Relaxed surfaces of Li14MgAu (Amm2)

Miller indices refer to the conventional cell with roughly a = 9.8 Å, b = 5.8 Å, c = 10.5 Å. A slab's termination, or an adsorbate's site, needn't be the most stable one. Unless it was free, the lattice is the bulk crystal's, which may come from another functional.

A (211) slab (3 Au, 42 Li and 3 Mg atoms), relaxed in r2SCAN+rVV10 with the first 16 atoms held:
48
Lattice="6.0901 0 0 -0.5327 14.1655 0 0 0 24.2315" pbc="T T F"
Li -0.255 10.452 10.698
Li 2.845 10.451 10.699
Li -0.167 6.301 11.121
Li -0.461 13.362 11.137
Li 2.85 6.446 11.311
Li 2.612 13.545 11.29
Au 3.092 2.181 11.838
Li 5.904 2.227 11.794
Li 1.347 8.649 12.428
Li 4.47 8.639 12.437
Li 1.606 4.259 12.837
Li 4.499 4.41 12.935
Li 1.187 11.655 13.104
Li 4.385 11.747 13.259
Mg 1.506 0.414 13.533
Li 4.568 0.453 13.496
Li 2.758 13.408 6.669
Li 0.247 0.255 7.2
Li 2.904 2.438 7.331
Li -0.33 10.579 7.268
Li 5.895 3.552 7.46
Li 2.693 10.175 7.617
Li 2.778 5.76 7.99
Au 5.587 5.821 8.721
Li 4.228 12.363 8.917
Li 1.219 12.479 8.926
Li 1.087 8.018 9.193
Li 4.318 8.124 9.253
Li 4.552 1.105 9.411
Li 1.649 1.309 9.687
Li 1.199 4.112 9.888
Mg 4.149 3.927 10.006
Li 0.013 6.699 14.345
Li 3.028 6.684 14.4
Li 3.115 2.61 14.685
Li 2.854 9.665 14.809
Li 0.022 2.685 14.885
Li -0.107 9.914 14.892
Au -0.242 12.809 15.223
Li 2.542 12.759 15.154
Li 1.581 4.852 16.276
Li 4.597 4.878 16.307
Li 4.818 0.352 16.533
Li 1.64 0.56 16.612
Li 1.406 8.053 16.84
Li 4.46 8.085 16.774
Mg 4.324 11.296 16.852
Li 1.192 11.397 17.109

A (133) slab (7 Au, 98 Li and 7 Mg atoms), relaxed in r2SCAN+rVV10 with the first 44 atoms held:
112
Lattice="6.0901 0 0 2.7787 29.8599 0 0 0 26.8457" pbc="T T F"
Li 3.383 10.51 11.279
Li 6.456 10.748 11.293
Li 4.918 25.257 11.327
Li 7.81 25.437 11.316
Li 3.126 23.002 11.69
Li 1.88 18.015 11.753
Li 5.003 18.013 11.767
Au 6.403 22.992 11.753
Li 6.456 15.349 12.092
Li 5.032 0.638 12.196
Li 3.383 15.578 12.159
Li 2.139 0.805 12.266
Li 1.789 12.92 12.434
Mg 4.818 12.911 12.487
Li 3.589 7.906 12.649
Li 6.689 7.906 12.65
Li 2.139 5.059 13.005
Li 5.032 5.239 12.995
Li 3.383 20.172 12.957
Li 6.456 20.41 12.971
Li 0.347 2.804 13.369
Au 3.625 2.793 13.432
Li 5.003 27.674 13.445
Li 7.97 27.677 13.431
Li 6.456 25.011 13.771
Li 3.383 25.24 13.838
Li 5.032 10.3 13.874
Li 2.139 10.466 13.945
Li 7.879 22.582 14.113
Mg 4.818 22.572 14.166
Li 3.589 17.568 14.328
Li 6.689 17.567 14.329
Li 3.383 29.834 14.636
Li 3.677 0.212 14.65
Li 2.139 14.72 14.684
Li 5.032 14.901 14.674
Li 6.437 12.466 15.047
Li 2.224 7.476 15.124
Li 5.191 7.478 15.11
Au 3.625 12.455 15.11
Li 3.677 4.813 15.449
Li 0.604 5.042 15.516
Li 5.032 19.962 15.553
Li 2.139 20.128 15.623
Li 1.548 2.187 6.969
Li 4.791 2.291 7.221
Li 6.376 8.832 7.357
Li 3.358 8.755 7.538
Li 1.588 5.926 7.674
Li 4.86 5.75 7.755
Li 4.669 28.903 7.94
Li 7.747 28.907 7.998
Li 6.019 26.153 8.573
Li 2.92 3.772 8.692
Au 6.349 3.762 8.716
Li 1.669 11.394 8.728
Li 4.939 11.51 8.84
Li 2.97 26.123 8.8
Li 4.335 23.345 9.035
Li 6.437 18.437 9.194
Mg 7.336 23.475 9.321
Li 3.425 18.332 9.363
Li 3.345 0.983 9.52
Li 0.358 1.189 9.503
Li 4.942 15.404 9.55
Li 1.681 15.567 9.5
Li 1.812 8.448 9.871
Li 4.984 8.449 9.894
Li 3.091 13.289 10.158
Au 6.422 13.274 10.293
Li 6.458 5.804 10.387
Li 3.387 6.032 10.383
Li 7.927 20.825 10.47
Li 5.038 20.963 10.559
Li 6.44 28.112 10.709
Li 3.451 28.246 10.786
Mg 4.762 3.282 10.922
Li 1.738 3.265 11.004
Mg 2.119 2.413 15.633
Li 5.044 2.413 15.637
Li 6.692 27.142 15.851
Li 3.644 9.829 16.274
Li 3.525 27.21 16.264
Li 6.679 9.659 16.362
Li 8.181 24.482 16.469
Li 5.099 24.559 16.492
Li 6.444 22.084 16.574
Au 3.616 22.19 16.557
Li 2.151 17.328 16.846
Li 5.156 17.322 16.879
Li 3.64 14.57 17.036
Mg 2.051 12.101 17.24
Li 7.859 29.701 17.325
Li 5.085 12.041 17.431
Li 6.677 14.745 17.35
Li 4.669 29.85 17.43
Au 0.412 2.17 17.628
Li 3.675 7.059 17.631
Li 6.727 7.127 17.757
Li 3.659 19.929 18.005
Li 1.962 4.245 18.093
Li 5.174 4.361 18.057
Li 6.708 19.647 18.322
Li 5.752 27.392 18.33
Li 3.736 1.939 18.4
Mg 2.121 22.426 18.758
Li 5.091 22.435 18.881
Li 3.739 25.102 18.903
Li 6.852 25.036 19.224
Li 2.805 27.9 19.287
Li 0.42 1.148 19.893
Li 6.142 29.348 20.284
